Relaxed crystal structures

BaCo2SnN2 (Pmmm), relaxed in r2SCAN:
{"group": "Pmmm", "cell": {"a": 3.424, "b": 4.535, "c": 6.731}, "sites": [["Ba", "1a", 0, 0, 0], ["Co", "2t", 0.5, 0.5, 0.2932], ["Sn", "1d", 0.5, 0, 0.5], ["N", "2r", 0, 0.5, 0.2638]]}

BaCo2SnN2 (Pmmn), relaxed in r2SCAN:
{"group": "Pmmn", "origin": 2, "cell": {"a": 8.394, "b": 5.396, "c": 5.143}, "sites": [["Co", "4c", 0, 0, 0], ["N", "4f", 0.0471, 0.25, 0.2192], ["Sn", "2a", 0.25, 0.25, -0.0959], ["Ba", "2b", 0.25, 0.75, 0.4629]]}

BaCo2SnN2 (P1), relaxed in r2SCAN:
{"group": "P1", "cell": {"a": 4.288, "b": 4.294, "c": 20.658, "alpha": 91.5, "beta": 86.31, "gamma": 120.16}, "sites": [["Co", "1a", 0.6667, 0, 0], ["Co", "1a", 0.0007, 0.6669, -0.0027], ["Co", "1a", 0.3303, 0.3333, 0.0008], ["Co", "1a", 0.3031, -0.0104, 0.0957], ["Co", "1a", -0.0307, 0.3184, 0.0981], ["Co", "1a", 0.641, 0.6574, 0.0948], ["N", "1a", -0.0732, 0.0142, 0.1681], ["N", "1a", -0.0561, 0.7207, 0.1705], ["Ba", "1a", 0.3264, 0.5559, 0.257], ["N", "1a", 0.7411, 0.4449, 0.3557], ["N", "1a", 0.6091, 0.1641, 0.3249], ["Ba", "1a", 0.0259, 0.0417, 0.4259], ["N", "1a", 0.4455, 0.612, 0.5271], ["N", "1a", 0.3116, 0.7519, 0.4959], ["Ba", "1a", 0.7326, 0.3073, 0.591], ["Sn", "1a", 0.025, -0.04, 0.7217], ["Sn", "1a", 0.3348, 0.6216, 0.7961], ["Sn", "1a", 0.6399, 0.2824, 0.8915]]}

BaCo2SnN2 (P1), relaxed in r2SCAN:
{"group": "P1", "cell": {"a": 4.348, "b": 4.37, "c": 20.176, "alpha": 89.7, "beta": 88.44, "gamma": 120.36}, "sites": [["Co", "1a", 0.6667, 0, 0], ["Co", "1a", -0.0338, 0.6539, 0.0001], ["Co", "1a", 0.3119, 0.299, 0.0003], ["Co", "1a", 0.2884, -0.0127, 0.108], ["Co", "1a", -0.0528, 0.2801, 0.1088], ["Co", "1a", 0.6522, 0.6447, 0.1084], ["N", "1a", 0.3052, 0.6439, 0.053], ["N", "1a", -0.0483, -0.0354, 0.1735], ["Ba", "1a", 0.2775, 0.6494, 0.2495], ["N", "1a", 0.7084, 0.5207, 0.355], ["N", "1a", 0.5733, 0.249, 0.3242], ["Ba", "1a", 0.0058, 0.1124, 0.4257], ["N", "1a", 0.432, 0.6739, 0.5272], ["N", "1a", 0.2963, 0.8153, 0.4957], ["Ba", "1a", 0.7271, 0.3664, 0.5922], ["Sn", "1a", 0.0346, 0.0097, 0.722], ["Sn", "1a", 0.3513, 0.6678, 0.7932], ["Sn", "1a", 0.6642, 0.3279, 0.891]]}

BaCo2SnN2 (P-1), relaxed in r2SCAN:
{"group": "P-1", "cell": {"a": 4.319, "b": 4.402, "c": 80.883, "alpha": 89.66, "beta": 90.18, "gamma": 120.04}, "sites": [["Co", "2i", -0.0018, 0.834, 0.0125], ["Co", "2i", 0.6651, 0.167, 0.0124], ["Co", "2i", 0.3312, 0.5005, 0.0125], ["Co", "2i", 0.6611, 0.8344, 0.0374], ["Co", "2i", -0.0061, 0.4995, 0.0373], ["Co", "2i", 0.3294, 0.1689, 0.0373], ["Co", "2i", 0.3179, 0.8335, 0.0623], ["Co", "2i", 0.6624, 0.5101, 0.0626], ["Co", "2i", -0.0067, 0.1651, 0.0624], ["Co", "2i", 0.9754, 0.8328, 0.089], ["Co", "2i", 0.6571, 0.1681, 0.0857], ["Co", "2i", 0.3184, 0.4952, 0.0868], ["N", "2i", 0.4301, 0.8762, 0.104], ["N", "2i", 0.5934, 0.6983, 0.1073], ["Ba", "2i", 0.917, 0.3968, 0.1256], ["N", "2i", 0.22, 0.993, 0.1439], ["N", "2i", 0.3567, 0.267, 0.1515], ["Ba", "2i", 0.6601, 0.8599, 0.1689], ["N", "2i", 0.9697, 0.5698, 0.1863], ["N", "2i", 0.1098, 0.4319, 0.1939], ["Ba", "2i", 0.4188, 0.1414, 0.2112], ["N", "2i", 0.7272, 0.7337, 0.2285], ["N", "2i", 0.8636, 0.0065, 0.2363], ["Ba", "2i", 0.1713, 0.5986, 0.2536], ["N", "2i", 0.4802, 0.3079, 0.2709], ["N", "2i", 0.6218, 0.1711, 0.2785], ["Ba", "2i", 0.9336, 0.8834, 0.2961], ["N", "2i", 0.2352, 0.471, 0.3134], ["N", "2i", 0.3767, 0.7499, 0.3212], ["Ba", "2i", 0.6839, 0.3538, 0.3371], ["Sn", "2i", 0.0136, 0.0227, 0.3696], ["Sn", "2i", 0.3413, 0.6823, 0.3849], ["Sn", "2i", 0.3427, 0.6846, 0.4198], ["Sn", "2i", 0.6705, 0.3445, 0.4338], ["Sn", "2i", 0.6718, 0.3414, 0.4686], ["Sn", "2i", -0.0003, 0.0013, 0.4826]]}

BaCo2SnN2 (Cmmm), relaxed in r2SCAN:
{"group": "Cmmm", "cell": {"a": 6.865, "b": 7.168, "c": 9.778}, "sites": [["Ba", "4k", 0, 0, 0.2593], ["Co", "4e", 0.25, 0.25, 0], ["Co", "4f", 0.25, 0.25, 0.5], ["Sn", "4l", 0, 0.5, 0.166], ["N", "4g", 0.2583, 0, 0], ["N", "4j", 0, 0.2263, 0.5]]}

BaMgCo2N2 (P42/mcm), relaxed in r2SCAN:
{"group": "P4_2/mcm", "cell": {"a": 5.123, "c": 7.12}, "sites": [["Ba", "2b", 0, 0, 0.25], ["Mg", "2d", 0.5, 0.5, 0.25], ["Co", "4f", 0, 0.5, 0], ["N", "4i", 0.2915, 0.2915, 0]]}

BaCo2SnN2 (P21/c), relaxed in r2SCAN:
{"group": "P2_1/c", "cell": {"a": 21.329, "b": 6.005, "c": 6.782, "beta": 93.02}, "sites": [["Ba", "4e", 0.0951, 0.0252, 0.1723], ["Ba", "4e", 0.3571, 0.0123, 0.2089], ["Co", "4e", 0.1634, -0.0057, 0.7053], ["Co", "4e", 0.2211, 0.1992, 0.435], ["Co", "4e", 0.2802, -0.0008, 0.7267], ["Co", "4e", 0.4382, 0.5023, 0.2439], ["Sn", "4e", 0.2229, 0.7255, 0.9406], ["Sn", "4e", 0.5002, 0.7466, 0.0003], ["N", "4e", 0.0329, 0.5512, 0.2697], ["N", "4e", 0.086, 0.5301, 0.228], ["N", "4e", 0.2215, 0.2369, 0.6892], ["N", "4e", 0.3597, 0.5046, 0.2456]]}

BaCo2Sn2N (I4/mmm), relaxed in r2SCAN:
{"group": "I4/mmm", "cell": {"a": 4.4, "c": 12.235}, "sites": [["Ba", "2a", 0, 0, 0], ["Co", "4e", 0, 0, 0.3631], ["Sn", "4d", 0, 0.5, 0.25], ["N", "2b", 0, 0, 0.5]]}
